Relaxed point defects in YBiO3 (R3c)

Each is one defect in a periodic cell, named by the atoms that it adds and removes. Nearby atoms may have rearranged, and its site needn't be the most stable one. Unless it was free, the lattice is the bulk crystal's, which may come from another functional.

Na in place of one Bi atom (Bi11NaO36Y12, charge -2), loosely relaxed in r2SCAN:
60
Lattice="6.0545 -6.9911 -5.0082 -3.0273 8.7389 -5.0082 6.0545 6.9911 5.0082" pbc="T T T"
Y 3.024 1.735 -9.898
O 2.258 3.415 -8.558
Y 3.005 5.179 -7.511
Na 3.013 1.744 -6.733
O 1.361 5.049 -5.856
O 7.437 4.973 -5.888
O 4.424 -0.186 -5.812
O 6.688 1.528 -5.842
O 3.988 3.918 -5.821
O 3.661 6.766 -5.837
Y 3.025 -1.7 -5.012
Y 6.01 3.475 -5.025
Bi 6.048 -0.023 -4.328
Bi 3.036 5.254 -4.319
Bi 9.004 5.305 -4.335
O 8.026 7.231 -3.553
O -1.199 8.564 -3.556
O 8.509 -0.22 -3.363
O 5.035 2.183 -3.36
O 1.62 3.257 -3.357
O 7.664 3.288 -3.377
O 5.406 5.036 -3.361
O 2.425 10.24 -3.356
O 8.032 -3.03 -3.334
O 4.675 -1.964 -3.342
O 2.407 -0.203 -3.347
O -0.605 5.039 -3.336
O 1.999 7.438 -3.343
O 4.677 8.464 -3.34
Y 3.02 1.767 -2.511
Y 9.043 1.759 -2.524
Y -0.04 7.042 -2.511
Y 6.131 6.992 -2.514
Bi 9.096 -1.75 -1.84
Bi 3.017 -1.742 -1.81
Bi -0.008 3.503 -1.841
Bi 6.024 3.471 -1.815
Bi 3.064 8.729 -1.821
O 4.072 0.45 -0.861
O 10.104 0.467 -0.89
O 1.397 1.512 -0.873
O 7.386 1.522 -0.942
O 3.677 3.312 -0.939
O 9.684 3.316 -0.867
O 4.079 10.885 -0.939
O 3.655 13.755 -0.894
O 1.007 5.668 -0.841
O 7.064 5.683 -0.831
O 4.419 6.749 -0.836
O 6.698 8.506 -0.808
Y 6.094 0.004 -0.003
Y 3.03 5.203 -0.019
Y 6.05 10.489 -0.026
Bi 2.993 1.625 0.683
Bi 9.206 1.778 0.674
Bi 6.042 7.017 0.678
O 4.649 4.949 1.64
O 5.013 9.199 1.634
O 8.093 3.967 1.655
Y 6.084 3.464 2.48

Na in place of one Bi atom (Bi11NaO36Y12), loosely relaxed in r2SCAN:
60
Lattice="6.0545 -6.9911 -5.0082 -3.0273 8.7389 -5.0082 6.0545 6.9911 5.0082" pbc="T T T"
Y 3.053 1.721 -9.895
O 2.254 3.296 -8.498
Y 3.005 5.149 -7.515
Na 3.05 1.796 -6.602
O 7.464 5.01 -5.884
O 3.619 6.776 -5.885
O 4.399 -0.131 -5.788
O 6.681 1.537 -5.846
O 4.017 3.93 -5.816
O 1.344 5.03 -5.814
Y 3.035 -1.715 -5.041
Y 6.023 3.509 -5.014
Bi 6.045 -0.028 -4.332
Bi 3.032 5.298 -4.329
O -1.151 8.635 -3.593
O 8.027 3.59 -3.478
O 8.224 6.932 -3.494
O 7.999 -3.008 -3.388
O 4.66 -1.998 -3.354
O 2.4 -0.191 -3.361
O 8.545 -0.176 -3.391
O -1.119 5.141 -3.442
O 1.927 7.415 -3.376
O 4.647 8.394 -3.383
O 2.374 10.217 -3.374
O 5.146 2.204 -3.343
O 1.57 3.366 -3.307
O 5.447 5.019 -3.323
Y 3.046 1.786 -2.576
Y 9.077 1.796 -2.497
Y -0.138 7.02 -2.514
Y 6.145 6.979 -2.502
Bi 9.069 -1.727 -1.88
Bi 2.998 8.615 -1.856
Bi 3.046 -1.754 -1.828
Bi 0.032 3.329 -1.678
Bi 5.897 3.551 -1.713
O 7.411 1.54 -0.956
O 3.753 3.386 -1.027
O 4.046 0.524 -0.898
O 1.333 1.594 -0.919
O 0.976 5.682 -0.894
O 4.426 6.736 -0.885
O 3.652 13.707 -0.865
O 10.112 0.423 -0.847
O 9.748 3.259 -0.796
O 7.029 5.661 -0.797
O 6.708 8.494 -0.809
O 4.02 10.906 -0.85
Y 6.093 0.021 -0.061
Y 2.996 5.243 -0.048
Y 6.052 10.438 0.017
Bi 3.017 12.201 0.589
Bi 3.068 1.643 0.722
Bi 9.187 1.745 0.709
Bi 6.044 6.975 0.699
O 4.644 4.936 1.605
O 8.086 3.966 1.667
O 5.085 9.184 1.722
Y 6.064 3.458 2.432

Na in place of one Bi atom (Bi11NaO36Y12, charge -1, atomic moments summing to 0.9 μB), loosely relaxed in r2SCAN:
60
Lattice="6.0545 -6.9911 -5.0082 -3.0273 8.7389 -5.0082 6.0545 6.9911 5.0082" pbc="T T T"
Y 3.05 1.743 -9.901
O 2.253 3.355 -8.529
Y 2.999 5.16 -7.519
Na 3.027 1.762 -6.686
O 6.692 1.526 -5.852
O 7.444 4.994 -5.884
O 3.641 6.772 -5.86
O 4.412 -0.169 -5.807
O 4 3.926 -5.821
O 1.351 5.04 -5.84
Y 3.026 -1.705 -5.014
Y 6.016 3.484 -5.031
Bi 6.045 -0.034 -4.331
Bi 3.039 5.273 -4.328
O -1.164 8.595 -3.582
O 8.122 7.129 -3.512
O 8.018 -3.028 -3.355
O 4.672 -1.979 -3.354
O 2.402 -0.189 -3.352
O 8.514 -0.208 -3.377
O 5.089 2.193 -3.362
O 7.796 3.401 -3.419
O 5.427 5.037 -3.354
O 1.972 7.426 -3.354
O 4.669 8.443 -3.357
O 2.405 10.234 -3.355
O 1.592 3.317 -3.34
O -0.817 5.045 -3.348
Y 3.03 1.789 -2.534
Y 9.059 1.759 -2.513
Y -0.082 7.034 -2.512
Y 6.132 6.993 -2.506
Bi 9.079 -1.751 -1.858
Bi 3.027 -1.742 -1.82
Bi -0.024 3.448 -1.787
Bi 5.988 3.517 -1.791
Bi 3.022 8.669 -1.838
O 3.736 3.35 -0.987
O 10.11 0.446 -0.869
O 4.067 0.488 -0.88
O 7.404 1.527 -0.943
O 1.373 1.572 -0.896
O 0.995 5.668 -0.868
O 4.417 6.745 -0.858
O 4.034 10.908 -0.854
O 3.669 13.732 -0.869
O 9.706 3.298 -0.844
O 7.051 5.671 -0.824
O 6.701 8.501 -0.807
Y 6.095 0.014 -0.023
Y 3.019 5.213 -0.03
Y 6.058 10.466 -0.004
Bi 2.988 12.231 0.648
Bi 3.02 1.638 0.689
Bi 9.188 1.765 0.679
Bi 6.043 6.995 0.684
O 4.648 4.944 1.631
O 8.086 3.963 1.67
O 5.043 9.172 1.665
Y 6.067 3.467 2.471
